Relaxed structures from a DFT study of these cases:
- MoO2Cl2 adsorbed on a full inhibitor layer of 1-octanethiol (bound by OctSH + OH* → C8H17S* + H2O; 4.5 per nm²) on amorphous Al2O3 with 7.2 OH per nm²
- the reaction [C8H17S]* + MoO2Cl2 → Cl* + [C8H17S]MoO2Cl at a full inhibitor layer of 1-octanethiol (bound by OctSH + OH* → C8H17S* + H2O; 4.5 per nm²) on amorphous Al2O3 with 7.2 OH per nm²
- the reaction O-H* + MoO2Cl2 → O-MoO2Cl* + HCl at a full inhibitor layer of 1-octanethiol (bound by OctSH + OH* → C8H17S* + H2O; 4.5 per nm²) on amorphous Al2O3 with 7.2 OH per nm²
- MoO2Cl2 adsorbed on a full inhibitor layer of 1-octanethiol (bound by OctSH + OH* → C8H17S* + H2O; 4.5 per nm²), less one molecule per cell, on amorphous Al2O3 with 7.2 OH per nm²
- the reaction [C8H17S]* + MoO2Cl2 → Cl* + [C8H17S]MoO2Cl at a full inhibitor layer of 1-octanethiol (bound by OctSH + OH* → C8H17S* + H2O; 4.5 per nm²), less one molecule per cell, on amorphous Al2O3 with 7.2 OH per nm²
- the reaction O-H* + MoO2Cl2 → O-MoO2Cl* + HCl at a full inhibitor layer of 1-octanethiol (bound by OctSH + OH* → C8H17S* + H2O; 4.5 per nm²), less one molecule per cell, on amorphous Al2O3 with 7.2 OH per nm²

They can include metastable forms and reference structures, such as a clean host or a free molecule. Learned potentials proposed many of the starting structures, and made any amorphous part.

A slab (Al36C40Cl2H94MoO58S5), relaxed in r2SCAN+rVV10 with the first 52 atoms held:
236
Lattice="10.3634 0 0 -0.0736 10.699 0 0 0 35" pbc="T T F"
H 0.559 4.656 6
H 9.607 0.713 6.199
H 5.632 10.403 6.731
O 0.467 5.129 6.829
O 9.748 10.666 6.761
H 9.216 6.821 7.071
O 5.081 10.394 7.52
H 5.85 3.325 7.611
H 1.074 0.032 7.696
O 8.667 6.339 7.703
O 9.895 2.857 7.856
O 7.309 9.059 7.923
O 7.394 1.112 8.008
O 5.21 2.731 8.013
O 2.407 3.369 8.13
Al 9.449 4.684 8.081
Al 1.776 5.05 8.104
O 2.843 6.349 8.106
Al 8.641 10.293 8.097
O 1.708 0.529 8.281
Al 1.059 2.227 8.485
Al 5.694 1.061 8.626
O 7.882 4.029 8.639
O 9.609 8.793 8.656
Al 8.473 2.212 8.85
Al 5.698 9.097 8.78
Al 8.071 7.672 8.858
O 3.776 9.044 9.201
Al 3.864 3.176 9.336
O 0.419 4.942 9.326
O 9.387 0.712 9.424
Al 3.141 7.388 9.432
O 4.031 1.361 9.509
O 6.329 7.542 9.528
Al 2.936 10.63 9.5
O 5.972 10.427 9.972
Al 6.879 4.149 10.114
O 0.801 2.328 10.245
O 5.134 4.168 10.174
Al 10.305 8.272 10.16
O 1.593 7.613 10.329
O 9.011 7.104 10.36
O 7.605 2.534 10.503
O 2.728 4.054 10.619
Al 0.226 0.58 10.739
O 4.096 6.629 10.674
Al 0.954 4.024 10.781
O 1.936 10.629 10.955
O 7.274 5.504 11.122
Al 5.875 6.843 11.183
O 9.971 9.604 11.252
Al 4.009 4.947 11.604
Al 8.894 5.904 11.684
Al 5.875 10.149 11.652
O 10.05 4.529 11.906
Al 8.065 1.873 12.09
Al 1.995 7.249 12.068
O 9.742 1.27 12.219
O 6.393 8.503 12.168
O 6.853 0.668 12.54
O 2.471 5.627 12.591
O 5.245 5.976 12.635
O 0.352 7.459 12.735
Al 2.576 10.441 12.664
O 4.429 10.584 12.65
O 4.513 3.617 12.798
Al 10.106 9.12 12.905
O 2.823 8.551 12.974
O 7.728 3.208 13.19
O 2.37 1.443 13.377
O 8.624 5.917 13.433
O 0.928 10.218 13.522
Al 0.43 1.239 13.722
Al 6.089 3.504 13.755
Al 9.497 4.31 13.804
Al 3.595 2.567 13.865
Al 7.049 8.559 13.891
O 8.815 8.566 13.94
Al 5.638 0.421 14.021
O 0.138 2.902 14.233
Al 2.181 5.34 14.318
Al 5.203 6.214 14.355
Al 9.739 6.942 14.44
O 5.228 2.05 14.5
O 0.488 5.511 14.604
Al 2.979 8.25 14.725
O 6.861 10.157 14.749
O 2.782 3.764 14.938
O 3.466 6.527 14.887
O 6.109 7.543 14.87
O 6.113 4.802 14.954
O 9.573 0.82 15.074
O 8.716 4.039 15.534
H 2.187 3.337 15.633
S 3.982 10.067 15.631
Al 9.597 2.519 15.834
S 0.985 8.311 15.847
Al 8.205 10.601 15.812
O 8.639 6.677 15.947
Al 7.533 5.24 16.036
H 8.372 7.543 16.335
H 1.179 6.142 16.841
H 4.969 8.254 16.881
O 8.45 9.224 16.852
C 4.819 9.312 17.098
H 5.811 9.763 17.141
S 7.694 1.665 17.199
S 1.062 2.324 17.182
C 1.316 7.148 17.235
H 9.304 9.213 17.292
H 2.363 7.264 17.53
H 0.793 4.621 17.882
S 6.45 5.229 17.991
H 9.716 7.359 18.074
H 2.963 9.597 18.145
H 3.192 3.789 18.291
H 4.428 1 18.411
C 1.048 3.696 18.397
C 0.389 7.389 18.416
H 7.14 7.522 18.441
C 4.03 9.566 18.373
H 0.643 9.546 18.567
C 8.318 0.97 18.792
H 9.409 1.048 18.794
H 7.978 10.612 18.775
C 7.068 6.606 19.036
H 4.184 8.714 19.049
C 4.513 0.143 19.092
H 0.262 3.498 19.126
C 2.414 3.774 19.062
H 0.49 6.535 19.094
C 0.667 8.657 19.213
H 5.574 0.062 19.353
H 2.582 5.897 19.384
H 8.069 6.367 19.408
H 2.562 2.849 19.628
H 1.689 8.608 19.605
H 8.38 3.677 19.727
H 6.649 1.892 19.762
H 5.097 6.943 19.808
C 7.688 1.653 19.995
C 2.618 4.975 19.978
H 9.052 9.005 19.994
H 2.661 0.624 20.07
C 6.11 6.803 20.202
C 3.698 0.402 20.353
H 3.641 4.927 20.37
C 10.065 8.828 20.375
C 8.363 2.912 20.514
H 6.519 8.899 20.51
H 4.398 2.425 20.58
H 0.191 0.205 20.808
H 7.658 0.919 20.811
H 9.403 2.696 20.794
H 0.622 5.246 20.797
H 6.072 5.881 20.795
H 10.013 7.883 20.933
H 3.581 10.185 20.958
C 1.652 5.108 21.15
C 6.478 7.975 21.104
C 4.258 1.533 21.204
C 0.102 9.94 21.335
H 6.573 3.658 21.423
H 2.101 7.189 21.44
H 7.488 7.829 21.506
H 5.261 1.262 21.552
C 7.603 3.433 21.726
H 1.645 4.18 21.734
H 8.266 5.484 21.695
H 1.133 9.767 21.669
H 4.488 8.318 21.845
C 2.05 6.273 22.046
H 2.374 2.104 22.082
H 8.543 10.316 22.232
C 5.494 8.157 22.253
C 3.401 1.891 22.409
C 8.205 4.65 22.407
H 3.073 6.105 22.407
H 7.524 2.622 22.467
H 3.982 3.954 22.509
C 9.553 10.026 22.548
H 5.97 10.226 22.618
H 9.234 4.432 22.715
H 5.433 7.225 22.828
H 0.133 6.782 22.892
H 9.45 9.024 22.986
H 3.326 1.026 23.08
H 10.266 1.282 23.209
C 3.949 3.087 23.179
C 1.14 6.52 23.24
C 5.844 9.301 23.196
H 6.359 5.288 23.31
H 4.99 2.89 23.458
H 1.787 8.54 23.547
C 10.117 0.28 23.629
C 7.389 5.072 23.623
H 8.047 7.113 23.671
H 6.814 9.105 23.668
H 1.025 5.596 23.819
H 3.822 9.704 23.79
H 0.663 10.645 23.98
C 1.681 7.623 24.139
H 2.086 3.589 24.166
H 7.31 4.219 24.311
C 4.789 9.517 24.271
C 3.136 3.421 24.421
C 7.959 6.27 24.367
H 2.697 7.352 24.449
H 8.229 0.878 24.531
H 5.292 0.885 24.677
H 8.979 6.043 24.689
C 9.147 0.351 24.801
H 4.658 8.589 24.842
H 3.507 4.32 24.92
O 9.974 3.542 24.976
H 3.17 2.601 25.143
H 10.18 8.191 25.09
H 8.791 10.05 25.141
C 5.094 10.65 25.239
H 6.101 6.936 25.262
C 0.832 7.901 25.37
C 7.12 6.684 25.566
H 9.596 0.853 25.663
H 6.054 10.46 25.732
H 3.103 0.293 25.809
H 0.753 7.016 26.005
H 1.255 8.709 25.971
H 7.543 7.552 26.076
C 4.072 0.117 26.285
H 7.05 5.874 26.298
Mo 9.71 3.506 26.632
H 3.902 9.914 26.894
H 4.271 0.955 26.956
Cl 7.616 2.809 27.082
O 9.858 5.087 27.169
Cl 0.943 2.269 27.625

A slab (Al36C40Cl2H94MoO58S5), relaxed in r2SCAN+rVV10 with the first 52 atoms held:
236
Lattice="10.3634 0 0 -0.0736 10.699 0 0 0 35" pbc="T T F"
H 0.559 4.656 6
H 9.607 0.713 6.199
H 5.632 10.403 6.731
O 0.467 5.129 6.829
O 9.748 10.666 6.761
H 9.216 6.821 7.071
O 5.081 10.394 7.52
H 5.85 3.325 7.611
H 1.074 0.032 7.696
O 8.667 6.339 7.703
O 9.895 2.857 7.856
O 7.309 9.059 7.923
O 7.394 1.112 8.008
O 5.21 2.731 8.013
O 2.407 3.369 8.13
Al 9.449 4.684 8.081
Al 1.776 5.05 8.104
O 2.843 6.349 8.106
Al 8.641 10.293 8.097
O 1.708 0.529 8.281
Al 1.059 2.227 8.485
Al 5.694 1.061 8.626
O 7.882 4.029 8.639
O 9.609 8.793 8.656
Al 8.473 2.212 8.85
Al 5.698 9.097 8.78
Al 8.071 7.672 8.858
O 3.776 9.044 9.201
Al 3.864 3.176 9.336
O 0.419 4.942 9.326
O 9.387 0.712 9.424
Al 3.141 7.388 9.432
O 4.031 1.361 9.509
O 6.329 7.542 9.528
Al 2.936 10.63 9.5
O 5.972 10.427 9.972
Al 6.879 4.149 10.114
O 0.801 2.328 10.245
O 5.134 4.168 10.174
Al 10.305 8.272 10.16
O 1.593 7.613 10.329
O 9.011 7.104 10.36
O 7.605 2.534 10.503
O 2.728 4.054 10.619
Al 0.226 0.58 10.739
O 4.096 6.629 10.674
Al 0.954 4.024 10.781
O 1.936 10.629 10.955
O 7.274 5.504 11.122
Al 5.875 6.843 11.183
O 9.971 9.604 11.252
Al 4.009 4.947 11.604
Al 8.894 5.904 11.685
Al 5.874 10.149 11.651
O 10.05 4.529 11.907
Al 8.065 1.874 12.09
Al 1.995 7.248 12.068
O 9.742 1.271 12.219
O 6.392 8.502 12.165
O 6.851 0.669 12.538
O 2.471 5.627 12.592
O 5.244 5.974 12.634
O 4.427 10.582 12.649
O 0.352 7.458 12.734
Al 2.574 10.441 12.665
O 4.512 3.617 12.801
Al 10.107 9.119 12.904
O 2.823 8.551 12.975
O 7.728 3.208 13.193
O 2.369 1.443 13.378
O 8.624 5.918 13.434
O 0.927 10.219 13.522
Al 0.428 1.24 13.724
Al 6.089 3.5 13.76
Al 9.494 4.311 13.807
Al 3.594 2.565 13.865
Al 7.051 8.553 13.885
O 8.817 8.565 13.94
Al 5.636 0.417 14.019
O 0.133 2.903 14.236
Al 2.18 5.339 14.318
Al 5.203 6.209 14.353
Al 9.74 6.942 14.444
O 5.225 2.046 14.5
O 0.488 5.511 14.606
Al 2.982 8.247 14.725
O 6.861 10.149 14.74
O 2.775 3.759 14.94
O 3.467 6.524 14.887
O 6.12 7.532 14.866
O 6.109 4.798 14.959
O 9.569 0.82 15.072
O 8.713 4.046 15.538
H 2.172 3.322 15.617
S 3.996 10.055 15.639
Al 9.584 2.518 15.834
S 0.986 8.316 15.842
Al 8.201 10.597 15.804
Al 7.528 5.249 16.039
O 8.644 6.679 15.953
H 8.378 7.545 16.341
H 1.175 6.154 16.845
H 5.034 8.241 16.846
O 8.451 9.228 16.854
C 4.871 9.293 17.08
H 5.855 9.761 17.113
S 7.656 1.666 17.167
S 1.04 2.278 17.185
C 1.327 7.161 17.233
H 9.302 9.224 17.3
H 2.379 7.268 17.512
H 0.944 4.602 17.835
S 6.421 5.27 17.986
H 9.742 7.359 18.106
H 3.031 9.571 18.154
H 3.258 3.587 18.289
C 1.115 3.671 18.372
C 0.421 7.413 18.428
C 4.099 9.519 18.372
H 4.548 0.942 18.458
H 7.164 7.533 18.483
H 0.658 9.575 18.51
C 8.249 0.98 18.774
H 9.342 1.036 18.781
H 7.89 10.627 18.767
H 4.246 8.645 19.021
C 4.601 0.07 19.124
H 0.306 3.553 19.094
C 2.475 3.664 19.052
H 0.555 6.577 19.122
C 7.099 6.601 19.053
C 0.694 8.707 19.184
H 2.778 5.782 19.277
H 8.109 6.335 19.379
H 5.58 10.66 19.408
H 1.72 8.68 19.567
H 6.607 1.98 19.727
H 2.547 2.755 19.658
H 8.378 3.701 19.733
C 2.759 4.888 19.914
H 5.163 6.933 19.921
H 2.725 0.533 20.044
C 7.633 1.692 19.968
H 9.082 9.047 19.979
H 3.778 4.798 20.307
C 6.193 6.782 20.264
C 3.752 0.312 20.363
C 10.105 8.916 20.351
C 8.371 2.912 20.495
H 0.186 0.322 20.636
H 6.647 8.867 20.572
H 4.419 2.34 20.67
H 9.417 2.651 20.711
H 0.777 5.275 20.721
H 7.563 0.959 20.783
H 6.178 5.852 20.846
H 3.616 10.083 20.95
H 10.087 8.004 20.964
C 1.803 5.122 21.079
C 6.609 7.941 21.163
C 0.134 10.097 21.23
C 4.255 1.432 21.265
H 2.287 7.206 21.263
H 6.664 3.697 21.53
H 7.629 7.777 21.531
H 1.176 9.974 21.546
H 5.235 1.166 21.677
H 1.764 4.225 21.71
C 7.698 3.414 21.766
H 8.471 5.427 21.759
C 2.239 6.32 21.912
H 2.296 1.942 21.981
H 4.656 8.338 21.975
H 8.579 10.427 22.151
H 3.267 6.155 22.259
C 5.67 8.141 22.346
C 3.291 1.737 22.4
H 7.623 2.581 22.478
C 8.396 4.578 22.452
C 9.617 10.259 22.459
H 3.833 3.8 22.644
H 9.428 4.296 22.698
H 6.223 10.191 22.705
H 10.182 1.625 22.796
H 0.325 6.809 22.78
H 5.601 7.206 22.917
H 3.167 0.843 23.025
H 9.611 9.317 23.024
C 1.354 6.629 23.111
C 3.712 2.911 23.274
H 1.876 8.709 23.253
C 6.095 9.266 23.281
C 10.139 0.693 23.375
H 6.628 5.257 23.473
H 0.801 0.499 23.71
H 4.697 2.716 23.714
C 7.67 5.011 23.72
H 8.4 7.031 23.711
H 7.081 9.036 23.705
H 1.31 5.751 23.768
C 1.862 7.826 23.905
H 1.692 3.309 23.964
H 4.131 9.785 23.987
H 2.906 7.644 24.177
H 8.205 1.099 24.27
C 2.699 3.19 24.376
H 7.617 4.163 24.415
C 8.32 6.197 24.419
C 5.105 9.51 24.41
C 9.23 0.881 24.58
H 9.346 5.935 24.693
H 5.781 0.825 24.873
H 2.932 4.111 24.918
H 0.017 8.372 24.915
H 4.938 8.57 24.952
H 2.661 2.368 25.096
H 9.568 1.701 25.218
C 1.054 8.129 25.159
H 9.124 10.673 25.191
H 6.539 6.945 25.399
C 5.548 10.576 25.4
C 7.56 6.651 25.656
H 1.475 8.976 25.709
H 1.037 7.268 25.833
H 6.521 10.295 25.819
H 3.653 0.42 26.135
H 8.04 7.507 26.138
O 5.48 3.519 26.187
H 7.503 5.846 26.395
C 4.617 0.078 26.525
Cl 3.866 6.317 26.618
H 4.366 9.841 27.062
H 4.964 0.816 27.25
Mo 4.672 4.36 27.393
Cl 3.027 3.091 28.254
O 5.795 4.671 28.596

A slab (Al36C40Cl2H94MoO58S5), relaxed in r2SCAN+rVV10 with the first 52 atoms held:
236
Lattice="10.3634 0 0 -0.0736 10.699 0 0 0 35" pbc="T T F"
H 0.559 4.656 6
H 9.607 0.713 6.199
H 5.632 10.403 6.731
O 0.467 5.129 6.829
O 9.748 10.666 6.761
H 9.216 6.821 7.071
O 5.081 10.394 7.52
H 5.85 3.325 7.611
H 1.074 0.032 7.696
O 8.667 6.339 7.703
O 9.895 2.857 7.856
O 7.309 9.059 7.923
O 7.394 1.112 8.008
O 5.21 2.731 8.013
O 2.407 3.369 8.13
Al 9.449 4.684 8.081
Al 1.776 5.05 8.104
O 2.843 6.349 8.106
Al 8.641 10.293 8.097
O 1.708 0.529 8.281
Al 1.059 2.227 8.485
Al 5.694 1.061 8.626
O 7.882 4.029 8.639
O 9.609 8.793 8.656
Al 8.473 2.212 8.85
Al 5.698 9.097 8.78
Al 8.071 7.672 8.858
O 3.776 9.044 9.201
Al 3.864 3.176 9.336
O 0.419 4.942 9.326
O 9.387 0.712 9.424
Al 3.141 7.388 9.432
O 4.031 1.361 9.509
O 6.329 7.542 9.528
Al 2.936 10.63 9.5
O 5.972 10.427 9.972
Al 6.879 4.149 10.114
O 0.801 2.328 10.245
O 5.134 4.168 10.174
Al 10.305 8.272 10.16
O 1.593 7.613 10.329
O 9.011 7.104 10.36
O 7.605 2.534 10.503
O 2.728 4.054 10.619
Al 0.226 0.58 10.739
O 4.096 6.629 10.674
Al 0.954 4.024 10.781
O 1.936 10.629 10.955
O 7.274 5.504 11.122
Al 5.875 6.843 11.183
O 9.971 9.604 11.252
Al 4.009 4.947 11.604
Al 8.894 5.905 11.684
Al 5.872 10.15 11.65
O 10.047 4.527 11.906
Al 8.059 1.874 12.091
Al 1.999 7.253 12.074
O 9.737 1.271 12.217
O 6.388 8.5 12.158
O 6.839 0.676 12.537
O 2.471 5.629 12.592
O 5.246 5.972 12.634
O 4.421 10.573 12.648
O 0.349 7.458 12.727
Al 2.569 10.438 12.668
O 4.508 3.619 12.806
Al 10.103 9.119 12.903
O 2.826 8.55 12.997
O 7.723 3.207 13.195
O 2.364 1.442 13.374
O 8.619 5.917 13.433
O 0.92 10.22 13.521
Al 0.422 1.24 13.72
Al 6.085 3.497 13.765
Al 9.495 4.311 13.806
Al 3.586 2.566 13.867
Al 7.045 8.547 13.873
O 8.809 8.565 13.932
Al 5.612 0.416 14.018
O 0.13 2.9 14.236
Al 2.175 5.338 14.317
Al 5.199 6.2 14.354
Al 9.74 6.942 14.436
O 5.215 2.045 14.503
O 0.481 5.503 14.596
Al 3.005 8.24 14.75
O 6.837 10.141 14.724
O 2.766 3.757 14.94
O 3.469 6.51 14.893
O 6.103 7.536 14.855
O 6.109 4.796 14.965
O 9.555 0.821 15.069
O 8.711 4.04 15.54
H 2.164 3.327 15.625
S 3.955 10.079 15.703
Al 9.582 2.516 15.834
S 0.982 8.297 15.813
Al 8.182 10.595 15.785
O 8.647 6.68 15.948
Al 7.533 5.249 16.036
H 8.387 7.548 16.34
H 5.548 8.584 16.709
H 1.111 6.137 16.844
O 8.457 9.226 16.831
C 5.094 9.514 17.048
H 5.857 10.291 17.064
S 7.622 1.658 17.151
S 1.02 2.299 17.199
C 1.324 7.143 17.203
H 9.329 9.225 17.237
H 2.391 7.205 17.435
H 3.149 4.073 17.868
H 0.642 4.576 17.949
S 6.446 5.293 17.988
H 9.789 7.442 18.15
C 1.096 3.69 18.393
C 0.483 7.467 18.425
C 4.486 9.412 18.429
H 0.773 9.625 18.431
H 7.332 7.489 18.549
H 3.699 8.652 18.461
H 4.703 0.849 18.629
H 3.058 0.26 18.704
H 7.661 10.546 18.7
C 8.087 0.878 18.758
H 9.179 0.859 18.82
C 2.555 3.902 18.773
C 4.081 0.035 19.027
C 7.22 6.542 19.087
H 0.614 6.65 19.142
C 0.824 8.776 19.126
H 5.299 9.02 19.055
H 2.922 2.963 19.194
H 2.781 6.002 19.219
H 0.498 3.414 19.263
H 8.217 6.205 19.387
H 1.865 8.739 19.471
H 6.446 1.879 19.723
H 8.231 3.591 19.742
C 2.827 5.044 19.751
C 7.473 1.582 19.956
H 5.319 6.966 19.985
H 9.241 9.126 19.97
H 3.868 4.955 20.082
C 6.337 6.727 20.313
C 10.275 9.01 20.32
C 8.239 2.785 20.486
C 4.18 0.043 20.551
H 0.335 0.427 20.588
H 4.333 2.18 20.663
H 9.288 2.502 20.65
H 0.876 5.274 20.679
H 6.9 8.767 20.743
H 7.403 0.84 20.763
H 6.263 5.771 20.846
H 5.14 10.499 20.832
H 10.278 8.108 20.947
H 2.732 1.569 21.038
C 1.923 5.129 20.976
H 3.488 9.936 20.971
C 3.802 1.374 21.187
C 0.291 10.204 21.186
H 2.41 7.197 21.277
C 6.824 7.806 21.273
H 1.947 4.184 21.531
H 1.329 10.096 21.525
H 6.597 3.576 21.621
H 7.84 7.575 21.618
C 7.635 3.263 21.799
H 8.416 5.271 21.834
C 2.352 6.279 21.881
H 8.7 10.439 22.041
H 4.884 8.194 22.108
H 3.374 6.093 22.234
C 9.734 10.328 22.39
H 7.575 2.409 22.488
C 8.392 4.389 22.487
C 5.894 7.961 22.469
H 4.305 3.607 22.646
H 9.438 4.095 22.642
C 4.139 1.466 22.669
H 0.418 6.708 22.728
H 5.207 1.248 22.807
H 10.111 1.725 22.789
H 9.755 9.383 22.949
H 5.813 6.996 22.987
H 6.43 9.989 22.952
C 1.444 6.533 23.075
H 3.594 0.692 23.227
H 2.75 3.018 23.201
C 10.129 0.776 23.339
C 3.828 2.835 23.263
H 1.981 8.604 23.268
C 6.322 9.026 23.469
H 0.789 0.665 23.723
H 6.7 4.98 23.678
H 1.401 5.632 23.699
C 7.766 4.76 23.827
H 8.451 6.793 23.814
C 1.914 7.717 23.913
H 7.316 8.785 23.868
H 8.11 0.846 24.117
H 4.358 9.473 24.21
H 2.935 7.52 24.257
C 9.136 0.826 24.493
H 7.803 3.889 24.496
C 8.436 5.944 24.509
C 5.333 9.179 24.615
C 4.287 2.984 24.705
H 9.486 5.697 24.7
H 5.369 2.847 24.791
O 0.879 3.518 24.847
H 0.001 8.244 24.797
H 9.26 1.712 25.119
H 4.052 3.975 25.102
C 1.025 8.026 25.11
H 5.177 8.201 25.089
H 9.157 10.644 25.134
H 5.964 0.467 25.211
H 3.815 2.235 25.35
H 6.708 6.622 25.625
H 1.395 8.89 25.668
C 5.755 10.183 25.677
C 7.753 6.352 25.805
H 0.981 7.179 25.8
H 6.733 9.898 26.081
H 8.244 7.213 26.267
H 3.755 10.556 26.408
Mo 0.866 3.385 26.52
H 7.765 5.532 26.527
C 4.738 10.287 26.804
O 9.661 3.713 27.014
Cl 1.414 1.294 27.139
H 4.63 9.331 27.324
Cl 2.245 4.919 27.414
H 5.092 0.343 27.542

A slab (Al36C40H94O56S5), relaxed in r2SCAN+rVV10 with the first 52 atoms held:
231
Lattice="10.3634 0 0 -0.0736 10.699 0 0 0 35" pbc="T T F"
H 0.559 4.656 6
H 9.607 0.713 6.199
H 5.632 10.403 6.731
O 0.467 5.129 6.829
O 9.748 10.666 6.761
H 9.216 6.821 7.071
O 5.081 10.394 7.52
H 5.85 3.325 7.611
H 1.074 0.032 7.696
O 8.667 6.339 7.703
O 9.895 2.857 7.856
O 7.309 9.059 7.923
O 7.394 1.112 8.008
O 5.21 2.731 8.013
O 2.407 3.369 8.13
Al 9.449 4.684 8.081
Al 1.776 5.05 8.104
O 2.843 6.349 8.106
Al 8.641 10.293 8.097
O 1.708 0.529 8.281
Al 1.059 2.227 8.485
Al 5.694 1.061 8.626
O 7.882 4.029 8.639
O 9.609 8.793 8.656
Al 8.473 2.212 8.85
Al 5.698 9.097 8.78
Al 8.071 7.672 8.858
O 3.776 9.044 9.201
Al 3.864 3.176 9.336
O 0.419 4.942 9.326
O 9.387 0.712 9.424
Al 3.141 7.388 9.432
O 4.031 1.361 9.509
O 6.329 7.542 9.528
Al 2.936 10.63 9.5
O 5.972 10.427 9.972
Al 6.879 4.149 10.114
O 0.801 2.328 10.245
O 5.134 4.168 10.174
Al 10.305 8.272 10.16
O 1.593 7.613 10.329
O 9.011 7.104 10.36
O 7.605 2.534 10.503
O 2.728 4.054 10.619
Al 0.226 0.58 10.739
O 4.096 6.629 10.674
Al 0.954 4.024 10.781
O 1.936 10.629 10.955
O 7.274 5.504 11.122
Al 5.875 6.843 11.183
O 9.971 9.604 11.252
Al 4.009 4.947 11.604
Al 8.893 5.905 11.684
Al 5.876 10.149 11.652
O 10.05 4.529 11.906
Al 8.064 1.874 12.09
Al 1.996 7.249 12.069
O 9.743 1.271 12.219
O 6.393 8.502 12.166
O 6.852 0.669 12.538
O 2.471 5.628 12.592
O 5.244 5.976 12.634
O 0.353 7.46 12.736
Al 2.575 10.44 12.664
O 4.428 10.581 12.65
O 4.511 3.618 12.799
Al 10.106 9.12 12.905
O 2.822 8.551 12.978
O 7.726 3.207 13.19
O 2.37 1.443 13.377
O 8.626 5.919 13.432
O 0.929 10.218 13.521
Al 0.431 1.239 13.721
Al 6.088 3.502 13.756
Al 9.501 4.314 13.804
Al 3.594 2.567 13.865
Al 7.048 8.555 13.888
O 8.815 8.567 13.94
Al 5.635 0.42 14.02
O 0.14 2.902 14.233
Al 2.181 5.342 14.319
Al 5.201 6.214 14.354
Al 9.739 6.945 14.442
O 5.225 2.049 14.499
O 0.489 5.514 14.606
Al 2.974 8.25 14.73
O 6.858 10.153 14.742
O 2.781 3.765 14.94
O 3.465 6.527 14.891
O 6.11 7.54 14.869
O 6.111 4.802 14.954
O 9.577 0.819 15.073
O 8.72 4.046 15.527
H 2.187 3.345 15.638
S 3.983 10.063 15.637
Al 9.593 2.52 15.829
Al 8.201 10.601 15.801
O 8.636 6.679 15.948
S 0.979 8.316 15.85
Al 7.533 5.239 16.031
H 8.367 7.545 16.335
H 1.155 6.155 16.859
H 4.973 8.244 16.875
O 8.44 9.23 16.851
C 4.824 9.3 17.097
H 5.816 9.751 17.141
S 7.667 1.674 17.16
S 1.041 2.344 17.204
C 1.296 7.161 17.249
H 9.29 9.225 17.301
H 2.342 7.272 17.549
H 0.77 4.643 17.897
S 6.462 5.196 17.991
H 9.693 7.385 18.079
H 2.969 9.569 18.15
H 4.431 0.98 18.406
C 0.989 3.716 18.421
H 3.136 3.773 18.411
C 0.364 7.414 18.426
C 4.037 9.547 18.376
H 7.15 7.484 18.465
H 0.626 9.571 18.559
C 8.271 0.996 18.766
H 9.361 1.082 18.781
H 7.941 10.636 18.753
C 7.076 6.562 19.05
H 4.199 8.696 19.05
C 4.511 0.127 19.092
H 0.17 3.527 19.113
C 2.325 3.78 19.148
H 0.458 6.564 19.109
C 0.642 8.688 19.214
H 5.569 0.049 19.365
H 8.074 6.319 19.425
H 2.489 5.907 19.45
H 1.661 8.64 19.614
H 6.597 1.958 19.694
H 2.433 2.862 19.732
H 8.347 3.704 19.762
H 5.1 6.886 19.814
H 2.647 0.609 20.044
C 7.621 1.684 19.955
H 9.017 9.018 19.979
C 2.511 4.993 20.055
C 6.111 6.747 20.212
C 3.681 0.395 20.342
C 10.033 8.882 20.369
C 8.317 2.911 20.519
H 3.526 4.948 20.466
H 6.516 8.84 20.528
H 4.368 2.423 20.555
H 0.111 0.283 20.685
H 7.544 0.94 20.76
H 9.354 2.667 20.788
H 0.502 5.275 20.84
H 6.074 5.822 20.799
H 10.001 7.963 20.968
H 3.562 10.183 20.955
C 6.469 7.916 21.121
C 4.225 1.538 21.188
C 1.526 5.141 21.21
C 0.041 10.053 21.27
H 6.54 3.657 21.448
H 1.967 7.226 21.485
H 7.474 7.771 21.536
H 5.225 1.276 21.551
H 1.074 9.925 21.617
C 7.561 3.39 21.75
H 1.509 4.218 21.804
H 8.292 5.417 21.83
H 4.469 8.251 21.835
H 2.329 2.116 22.033
C 1.91 6.317 22.101
H 8.454 10.344 22.136
C 5.471 8.099 22.256
C 3.35 1.907 22.377
H 7.452 2.546 22.445
H 3.934 3.968 22.462
C 8.179 4.555 22.502
H 2.928 6.154 22.477
C 9.488 10.207 22.475
H 5.927 10.173 22.594
H 9.97 1.592 22.799
H 9.192 4.293 22.832
H 5.409 7.171 22.84
H -0.03 6.789 22.918
H 3.265 1.047 23.054
C 3.887 3.109 23.143
H 9.488 9.273 23.053
C 5.807 9.256 23.186
C 0.983 6.574 23.28
C 9.952 0.665 23.386
H 4.923 2.914 23.44
H 6.309 5.164 23.364
H 1.541 8.63 23.539
H 0.615 0.515 23.743
C 7.331 4.95 23.705
H 6.779 9.076 23.663
H 7.977 6.993 23.795
H 3.78 9.652 23.771
H 0.899 5.666 23.888
H 2.009 3.61 24.104
H 7.983 0.996 24.235
C 1.475 7.722 24.152
C 4.75 9.483 24.255
C 3.06 3.468 24.368
H 7.243 4.088 24.379
C 7.863 6.145 24.48
H 2.5 7.505 24.471
C 9.01 0.829 24.571
H 5.238 0.863 24.605
H 3.414 4.391 24.834
H 8.868 5.917 24.849
H 4.631 8.569 24.848
H 3.105 2.677 25.118
H 9.945 8.231 25.086
H 9.297 1.672 25.202
C 5.052 10.643 25.192
H 8.932 10.63 25.194
H 5.952 6.759 25.289
C 0.608 7.992 25.373
C 6.963 6.541 25.64
H 6.019 10.473 25.678
H 3.068 0.293 25.778
H 0.57 7.119 26.029
H 0.994 8.831 25.957
C 4.043 0.131 26.246
H 7.334 7.428 26.158
H 6.886 5.733 26.372
H 4.248 0.984 26.893
H 3.884 9.943 26.878
